Relaxed structures: Ru(0001) on Sc2Si2O7(111) (thortveitite structure)

The metal film is strained to fit the substrate, and the learned potential PET-MAD placed it. DFT then relaxed the substrate's upper half and the film's two nearest planes, with the rest of the film rigid.

The substrate's slab alone (63 O, 18 Sc and 18 Si atoms), relaxed in r2SCAN+rVV10:
99
Lattice="-6.0973 7.5202 0 -9.9284 -7.5202 0 0 0 27.7628" pbc="T T F"
O -14.197 -0.496 5.5
O -8.855 -0.496 5.5
O -3.513 -0.496 5.5
O -9.697 -3.891 5.749
O -10.452 3.629 5.749
O -5.11 3.63 5.749
Sc -13.599 -2.607 6.073
Sc -8.257 -2.607 6.073
Sc -9.013 4.913 6.073
O -11.78 1.321 6.229
O -6.438 1.321 6.229
O -1.096 1.321 6.229
Si -13.056 0.264 6.412
Si -7.715 0.264 6.412
Si -2.373 0.265 6.412
O -12.245 -3.892 6.473
O -6.903 -3.892 6.473
O -7.659 3.629 6.473
Si -10.813 -4.553 6.692
O -12.153 -1.066 6.745
O -6.811 -1.066 6.745
O -1.47 -1.066 6.745
Si -11.568 2.968 6.692
Si -6.226 2.968 6.692
Sc -15.677 -0.371 7.118
Sc -10.335 -0.371 7.118
Sc -4.993 -0.371 7.118
O -14.065 0.955 7.489
O -8.723 0.955 7.489
O -3.381 0.955 7.489
O -9.237 -1.973 7.778
O -3.895 -1.973 7.778
O -4.65 5.547 7.778
O -10.326 -4.559 8.274
O -11.082 2.961 8.274
O -5.74 2.961 8.274
O -10.076 -7.245 9.023
O -10.831 0.275 9.023
O -5.489 0.275 9.023
Sc -8.679 -5.568 9.075
Sc -9.435 1.953 9.075
Sc -4.093 1.953 9.075
O -13.065 -3.622 9.331
O -7.723 -3.622 9.331
Si -13.957 -2.258 9.255
Si -8.615 -2.258 9.255
Si -3.273 -2.258 9.255
O -8.478 3.898 9.331
O -13.011 -1.025 9.672
O -7.669 -1.025 9.672
O -2.327 -1.025 9.672
Sc -11.256 -4.089 10.147
Sc -5.914 -4.089 10.147
Si -12.045 0.183 10.085
Si -6.703 0.183 10.085
Si -1.361 0.183 10.085
O -12.931 1.541 10.067
O -7.589 1.541 10.067
O -2.248 1.541 10.067
Sc -6.67 3.432 10.147
O -9.902 -2.406 10.261
O -4.56 -2.406 10.261
O -5.316 5.114 10.261
O -9.587 -5.084 11.008
O -10.342 2.437 11.008
O -5 2.437 11.008
O -11.423 -0.153 11.55
O -6.081 -0.153 11.55
O -0.739 -0.153 11.55
O -11.951 -3.129 11.81
O -6.61 -3.129 11.81
O -7.365 4.391 11.81
Sc -10.36 -1.79 12.193
Sc -5.019 -1.79 12.193
Sc -5.774 5.73 12.193
O -13.867 -1.104 12.511
O -8.525 -1.104 12.511
O -3.183 -1.104 12.511
Si -9.166 -5.109 12.615
Si -9.921 2.411 12.615
Si -4.579 2.411 12.615
O -7.78 -5.838 12.892
Si -12.968 -2.43 12.872
Si -7.626 -2.43 12.872
O -8.535 1.682 12.892
O -3.193 1.682 12.892
Si -8.382 5.09 12.872
O -8.913 -3.47 13.07
O -9.668 4.05 13.07
O -4.326 4.05 13.07
Sc -12.464 0.452 13.236
Sc -7.122 0.451 13.236
Sc -1.78 0.452 13.236
O -10.337 -5.708 13.53
O -11.093 1.812 13.53
O -5.751 1.812 13.53
O -11.846 -1.658 13.799
O -6.504 -1.658 13.799
O -7.259 5.862 13.799

The strained film alone (76 Ru atoms), relaxed in r2SCAN+rVV10:
76
Lattice="-6.0973 7.5202 0 -9.9284 -7.5202 0 0 0 27.7628" pbc="T T F"
Ru -10.957 -5.885 16.189
Ru -8.546 -4.697 16.189
Ru -6.134 -3.51 16.189
Ru -10.673 -3.114 16.189
Ru -3.723 -2.323 16.189
Ru -8.262 -1.927 16.189
Ru -12.8 -1.531 16.189
Ru -5.851 -0.739 16.189
Ru -10.389 -0.344 16.189
Ru -14.927 0.052 16.189
Ru -3.439 0.448 16.189
Ru -7.978 0.844 16.189
Ru -12.516 1.24 16.189
Ru -5.566 2.031 16.189
Ru -10.105 2.427 16.189
Ru -3.155 3.219 16.189
Ru -7.694 3.614 16.189
Ru -5.282 4.802 16.189
Ru -7.41 6.385 16.189
Ru -9.416 -6.009 18.234
Ru -7.005 -4.822 18.234
Ru -11.543 -4.426 18.234
Ru -9.132 -3.238 18.234
Ru -13.67 -2.842 18.234
Ru -6.721 -2.051 18.234
Ru -11.259 -1.655 18.234
Ru -4.31 -0.864 18.234
Ru -8.848 -0.468 18.234
Ru -13.386 -0.072 18.234
Ru -1.899 0.324 18.234
Ru -6.437 0.72 18.234
Ru -10.975 1.115 18.234
Ru -4.026 1.907 18.234
Ru -8.564 2.303 18.234
Ru -6.153 3.49 18.234
Ru -10.691 3.886 18.234
Ru -8.28 5.073 18.234
Ru -5.869 6.261 18.234
Ru -10.957 -5.885 20.355
Ru -8.546 -4.698 20.355
Ru -6.134 -3.51 20.355
Ru -10.673 -3.115 20.355
Ru -3.723 -2.323 20.355
Ru -8.262 -1.927 20.355
Ru -12.8 -1.531 20.355
Ru -5.85 -0.74 20.355
Ru -10.389 -0.344 20.355
Ru -14.927 0.052 20.355
Ru -3.439 0.448 20.355
Ru -7.978 0.844 20.355
Ru -12.516 1.239 20.355
Ru -5.566 2.031 20.355
Ru -10.105 2.427 20.355
Ru -3.155 3.218 20.355
Ru -7.694 3.614 20.355
Ru -5.282 4.801 20.355
Ru -7.41 6.385 20.355
Ru -9.444 -6.017 22.482
Ru -7.033 -4.83 22.482
Ru -11.571 -4.434 22.482
Ru -9.16 -3.247 22.482
Ru -13.698 -2.851 22.482
Ru -6.749 -2.059 22.482
Ru -11.287 -1.663 22.482
Ru -4.338 -0.872 22.482
Ru -8.876 -0.476 22.482
Ru -13.414 -0.08 22.482
Ru -1.927 0.316 22.482
Ru -6.465 0.711 22.482
Ru -11.003 1.107 22.482
Ru -4.054 1.899 22.482
Ru -8.592 2.295 22.482
Ru -6.181 3.482 22.482
Ru -10.719 3.878 22.482
Ru -8.308 5.065 22.482
Ru -5.897 6.253 22.482
